Relaxed structures from a DFT study of Na on C's site in C (Fd-3m)

They can include metastable forms and reference structures, such as a clean host or a free molecule. Learned potentials proposed many of the starting structures, and made any amorphous part.

A periodic cell (C255Na, charge -1, net moment 2 μB), relaxed in r2SCAN:
256
Lattice="-7.1201 7.1201 7.1201 7.1201 -7.1201 7.1201 7.1201 7.1201 -7.1201" pbc="T T T"
C 6.228 6.233 -6.229
C 7.117 5.343 -5.339
C 5.339 7.122 -5.339
C 8.004 6.23 -4.453
C 6.227 4.47 -4.43
C 4.448 6.236 -4.444
C 7.117 3.561 -3.556
C 8.89 5.335 -3.565
C 3.56 7.124 -3.559
C 7.117 7.121 -3.559
C 3.554 3.566 -3.55
C 5.339 5.351 -3.548
C 2.665 2.671 -2.664
C 6.228 2.67 -2.667
C 8.004 4.446 -2.669
C 4.448 4.455 -2.663
C 2.664 6.236 -2.664
C 6.227 6.236 -2.664
C 4.449 8.012 -2.669
C 2.679 9.796 -2.675
C 3.559 1.779 -1.778
C 7.118 1.778 -1.778
C 10.679 1.778 -1.779
C 8.889 3.55 -1.779
C 1.78 3.558 -1.776
C 5.339 3.56 -1.777
C 3.56 5.34 -1.776
C 7.117 5.34 -1.779
C 1.774 7.126 -1.773
C 5.339 7.122 -1.777
C 3.56 8.901 -1.781
C 1.807 10.71 -1.776
C 2.669 0.89 -0.89
C 6.23 0.89 -0.89
C 9.789 0.89 -0.89
C 0.889 2.669 -0.888
C 4.454 2.665 -0.888
C 8.005 2.665 -0.89
C 11.569 2.668 -0.891
C 2.685 4.433 -0.884
C 9.772 4.431 -0.892
C 6.229 4.451 -0.889
C 0.906 6.211 -0.86
C 4.449 6.231 -0.888
C 8.007 6.23 -0.89
C 2.665 8.01 -0.89
C 6.228 8.01 -0.89
C 4.449 9.789 -0.891
C 3.559 0 -0.002
C 7.118 0.002 -0.001
C 10.679 0.002 0
C 1.779 1.779 0
C 5.341 1.778 -0.001
C 8.899 1.78 -0.001
C 0.001 3.555 0.003
C 3.569 3.551 -0.001
C 7.119 3.56 -0.001
C 10.679 3.556 -0.001
C 1.807 5.31 -0.003
C 5.34 5.341 0
C 8.897 5.339 -0.002
C 3.56 7.119 0.002
C 1.774 8.894 -0.006
C 5.339 8.898 -0.002
C 0.164 6.948 0.173
C 9.785 -0.884 0.891
C 0.884 0.889 0.886
C 4.449 0.889 0.888
C 8.009 0.891 0.889
C 11.574 0.892 0.886
C -0.89 2.668 0.891
C 2.672 2.666 0.891
C 6.23 2.67 0.889
C 9.793 2.67 0.887
C 0.895 4.437 0.897
C 4.453 4.447 0.89
C 8.01 4.454 0.886
C -0.856 6.204 0.916
C 2.679 6.224 0.896
C 6.23 6.236 0.885
C 0.906 7.981 0.909
C 4.449 8.008 0.889
C -0.903 9.823 0.923
C 2.664 9.785 0.885
C 0.886 11.569 0.887
C 10.674 -1.77 1.786
C 1.769 0 1.77
C 5.338 -0.002 1.774
C 8.9 0.004 1.778
C -0.001 1.779 1.781
C 3.558 1.778 1.777
C 7.121 1.782 1.776
C 10.689 1.779 1.771
C -1.778 3.556 1.783
C 1.782 3.553 1.784
C 5.342 3.563 1.777
C 8.902 3.563 1.774
C -0.005 5.306 1.814
C 3.565 5.337 1.783
C 7.118 5.352 1.769
C -1.773 7.121 1.785
C 1.807 7.124 1.811
C 5.34 7.121 1.779
C -0.003 8.894 1.783
C 3.56 8.896 1.78
C -1.781 10.718 1.819
C 1.775 10.676 1.776
C 9.785 -2.665 2.676
C 4.442 -0.899 2.652
C 8.006 -0.886 2.671
C -0.891 0.89 2.671
C 2.652 0.887 2.652
C 6.23 0.89 2.667
C 9.805 0.895 2.654
C -2.667 2.67 2.668
C 0.89 2.666 2.674
C 4.453 2.668 2.671
C 8.015 2.677 2.658
C -0.886 4.43 2.69
C 2.672 4.447 2.674
C 6.234 4.47 2.651
C -2.667 6.232 2.67
C 0.895 6.223 2.683
C 4.453 6.23 2.674
C -0.89 8.011 2.674
C 2.685 8.005 2.687
C 6.229 8.01 2.67
C -2.678 9.799 2.689
C 0.886 9.786 2.67
C 4.448 9.784 2.665
C 2.665 11.565 2.665
C 5.34 -1.818 3.522
C 3.524 -0.002 3.523
C 8.927 1.776 3.53
C 7.115 3.594 3.527
C 8.895 -1.775 3.565
C 7.118 0.006 3.558
C -1.781 1.779 3.562
C 1.777 1.777 3.56
C 5.347 1.779 3.556
C -0.002 3.548 3.572
C -3.555 3.563 3.558
C 3.564 3.558 3.563
C -1.778 5.337 3.564
C 1.782 5.337 3.567
C 5.342 5.344 3.558
C -3.562 7.122 3.564
C 0.001 7.118 3.565
C 3.569 7.121 3.57
C -1.782 8.902 3.567
C 1.78 8.896 3.563
C 5.339 8.898 3.56
C 3.554 10.67 3.555
C 4.442 -2.689 4.441
C 2.653 -0.899 4.442
C 6.217 -0.923 4.418
C 4.424 0.87 4.417
C 8.027 0.919 4.432
C 6.264 2.696 4.425
C 8.015 4.463 4.444
C 2.665 9.784 4.45
C 8.006 -2.669 4.454
C 0.887 0.889 4.451
C -0.89 2.664 4.456
C 2.672 2.668 4.453
C 0.89 4.446 4.455
C 4.453 4.45 4.453
C -2.667 4.453 4.451
C -4.448 6.234 4.45
C -0.89 6.23 4.452
C 2.672 6.23 4.454
C 6.23 6.232 4.45
C -2.671 8.011 4.453
C 0.889 8.009 4.452
C 4.454 8.008 4.455
C 5.116 -0.239 5.102
C 7.284 1.952 5.168
C 7.118 -5.341 5.342
C 5.338 -3.566 5.339
C 3.524 -1.817 5.338
C 7.118 -1.783 5.347
C 1.774 -0.002 5.338
C -0.003 1.778 5.343
C 3.558 1.774 5.346
C -1.781 3.559 5.341
C 1.777 3.561 5.343
C 5.347 3.564 5.342
C -3.551 5.349 5.342
C -0.001 5.34 5.342
C 3.558 5.344 5.342
C 7.121 5.345 5.338
C -5.341 7.121 5.341
C -1.779 7.122 5.342
C 1.779 7.12 5.342
C 5.341 7.121 5.342
C 6.23 -6.23 6.231
C 6.23 -2.673 6.23
C 4.424 -0.924 6.21
C 2.666 0.89 6.231
Na 6.082 0.89 6.23
C 0.887 2.67 6.231
C 8.027 2.689 6.201
C -0.891 4.449 6.23
C -4.435 4.467 6.225
C 2.652 4.469 6.233
C 6.23 4.453 6.231
C -2.666 6.235 6.229
C 0.884 6.235 6.231
C 4.449 6.233 6.232
C 4.424 2.704 6.251
C 7.118 -7.119 7.119
C 5.341 -5.342 7.119
C 5.347 -1.785 7.119
C -0.003 0.002 7.118
C 3.558 0.006 7.115
C 1.774 1.782 7.123
C -3.56 3.56 7.117
C -0.003 3.56 7.12
C 3.524 3.597 7.123
C 7.118 3.563 7.114
C -5.34 5.342 7.117
C -1.781 5.34 7.118
C 5.338 5.346 7.122
C 1.769 5.35 7.12
C 5.116 2.019 7.359
C 4.453 -2.67 8.008
C 2.672 -0.888 8.008
C 0.887 0.891 8.01
C 4.424 0.91 8.044
C -0.893 2.664 8.005
C 2.653 2.679 8.019
C -2.672 4.445 8.004
C 0.884 4.454 8.01
C 4.442 4.469 8.02
C -4.455 6.229 8.005
C -0.892 6.23 8.008
C 3.564 -1.778 8.898
C 1.777 0.003 8.901
C -0.003 1.779 8.9
C 3.524 1.782 8.938
C -1.781 3.549 8.889
C 1.77 3.565 8.906
C -3.566 5.334 8.891
C -0.003 5.339 8.897
C 2.672 -2.667 9.787
C 0.89 -0.886 9.787
C 2.652 0.892 9.809
C 0.884 2.67 9.794
C -0.893 4.43 9.771
C 1.782 -1.773 10.677
C -0.001 0.001 10.68
C 1.769 1.78 10.691
C -0.003 3.557 10.68
C 0.884 0.891 11.575
C -0.892 2.667 11.57
C 0.889 -0.889 13.349
